Relaxed structures from a DFT study of an adlayer of CO on Ru(10-11)

They can include metastable forms and reference structures, such as a clean host or a free molecule. Learned potentials proposed many of the starting structures, and made any amorphous part.

A slab (C15O15Ru56), relaxed in rev-vdW-DF2 with the first 28 atoms held:
86
Lattice="9.7555 0 0 -4.8777 9.4871 0 0 0 22.5" pbc="T T F"
Ru 3.493 0 6
Ru 8.371 1.355 6
Ru 3.493 2.711 6
Ru -1.385 4.066 6
Ru 3.493 5.421 6
Ru -1.385 6.777 6
Ru 3.493 8.132 6
Ru 0.866 0 6.343
Ru 5.743 1.355 6.343
Ru 0.866 2.711 6.343
Ru 5.744 4.066 6.343
Ru 0.866 5.421 6.343
Ru 5.744 6.777 6.343
Ru 0.866 8.132 6.343
Ru 7.241 0 8.058
Ru 2.363 1.355 8.058
Ru 7.241 2.711 8.058
Ru 2.363 4.066 8.058
Ru -2.515 5.421 8.058
Ru 2.363 6.777 8.058
Ru -2.515 8.132 8.058
Ru 4.614 0 8.401
Ru -0.264 1.355 8.401
Ru 4.614 2.711 8.401
Ru -0.264 4.066 8.401
Ru 4.614 5.421 8.401
Ru -0.264 6.777 8.401
Ru 4.614 8.132 8.401
Ru 1.252 0.008 10.085
Ru 6.123 1.362 10.136
Ru 1.247 2.71 10.136
Ru 6.128 4.062 10.087
Ru 1.228 5.411 10.117
Ru 6.128 6.777 10.092
Ru 1.225 8.148 10.116
Ru 3.489 6.779 10.45
Ru 8.377 0.009 10.472
Ru 3.492 1.362 10.485
Ru -1.387 2.709 10.483
Ru 3.499 4.06 10.471
Ru -1.398 5.426 10.478
Ru -1.398 8.13 10.476
Ru 0.157 4.092 12.139
Ru 5.04 5.433 12.132
Ru 5.041 8.122 12.131
Ru 0.156 9.46 12.136
Ru 0.142 1.353 12.193
Ru 5.018 2.715 12.2
Ru 0.147 6.776 12.173
Ru -2.445 6.777 12.544
Ru 7.313 4.076 12.55
Ru 2.441 5.429 12.568
Ru 2.441 8.126 12.565
Ru -2.441 9.48 12.55
Ru 7.271 1.36 12.751
Ru 2.391 2.709 12.756
C 5.522 4.231 13.74
C 0.476 5.332 13.741
C 5.354 6.777 13.712
C 0.479 8.229 13.741
C -4.229 9.326 13.738
C -0.726 1.955 13.856
C 4.151 2.118 13.865
C 2.634 6.777 14.112
C 2.808 4.369 14.176
C 2.811 9.189 14.171
C -1.926 4.228 14.378
C -1.969 6.782 14.386
C -1.924 9.334 14.378
C 6.685 1.778 14.511
C 1.806 2.294 14.518
O 5.393 4.265 14.913
O 0.403 5.334 14.919
O 5.198 6.779 14.879
O 0.406 8.225 14.919
O -4.361 9.294 14.911
O 4.259 1.935 15.016
O -0.617 2.141 15.006
O 2.981 4.359 15.324
O 2.624 6.78 15.272
O 2.984 9.201 15.319
O -1.823 4.249 15.517
O -1.842 6.781 15.525
O -1.82 9.312 15.517
O 6.588 1.941 15.637
O 1.711 2.129 15.643

A slab (C15O15Ru56), relaxed in rev-vdW-DF2 with the first 28 atoms held:
86
Lattice="9.7555 0 0 -4.8777 9.4871 0 0 0 22.5" pbc="T T F"
Ru 3.493 0 6
Ru 8.371 1.355 6
Ru 3.493 2.711 6
Ru -1.385 4.066 6
Ru 3.493 5.421 6
Ru -1.385 6.777 6
Ru 3.493 8.132 6
Ru 0.866 0 6.343
Ru 5.743 1.355 6.343
Ru 0.866 2.711 6.343
Ru 5.744 4.066 6.343
Ru 0.866 5.421 6.343
Ru 5.744 6.777 6.343
Ru 0.866 8.132 6.343
Ru 7.241 0 8.058
Ru 2.363 1.355 8.058
Ru 7.241 2.711 8.058
Ru 2.363 4.066 8.058
Ru -2.515 5.421 8.058
Ru 2.363 6.777 8.058
Ru -2.515 8.132 8.058
Ru 4.614 0 8.401
Ru -0.264 1.355 8.401
Ru 4.614 2.711 8.401
Ru -0.264 4.066 8.401
Ru 4.614 5.421 8.401
Ru -0.264 6.777 8.401
Ru 4.614 8.132 8.401
Ru 6.082 1.357 10.099
Ru 1.238 2.72 10.117
Ru 6.094 4.076 10.118
Ru 1.217 8.127 10.119
Ru -3.638 9.485 10.118
Ru 1.235 5.433 10.151
Ru 6.111 6.77 10.152
Ru 8.378 0.002 10.442
Ru -1.378 2.717 10.44
Ru 3.475 1.361 10.493
Ru 3.475 4.069 10.486
Ru -1.391 5.426 10.485
Ru 3.487 6.781 10.488
Ru -1.407 8.137 10.487
Ru 0.126 1.359 12.133
Ru 4.981 0.003 12.162
Ru 4.982 2.712 12.165
Ru 0.137 4.073 12.153
Ru 4.974 5.428 12.181
Ru 0.097 6.776 12.177
Ru 5.017 8.134 12.155
Ru 7.255 1.361 12.453
Ru 7.254 4.039 12.495
Ru 2.378 8.17 12.498
Ru 2.392 0.002 12.607
Ru 2.391 2.721 12.598
Ru 2.363 5.461 12.83
Ru -2.513 6.752 12.822
C -0.599 1.361 13.916
C 4.147 2.758 13.946
C -0.702 9.453 13.95
C 6.816 0.106 13.968
C 6.79 2.613 13.962
C -0.471 4.016 13.963
C 4.322 5.511 14.012
C -0.52 6.7 14.011
C 4.454 8.197 13.976
C 6.939 5.058 14.142
C 2.097 7.165 14.155
C 1.819 0.16 14.399
C 1.784 2.584 14.381
C 2.014 4.954 14.612
C -2.826 7.269 14.608
O 6.714 0.147 15.129
O 9.045 1.363 15.068
O 6.685 2.578 15.124
O 4.221 2.791 15.111
O -0.561 3.978 15.116
O 4.364 8.241 15.127
O -0.626 9.422 15.115
O 4.437 5.589 15.169
O -0.41 6.627 15.169
O 6.839 4.936 15.299
O 2.011 7.283 15.312
O 1.616 0.208 15.525
O 1.569 2.539 15.505
O -2.899 7.336 15.749
O 1.928 4.889 15.752
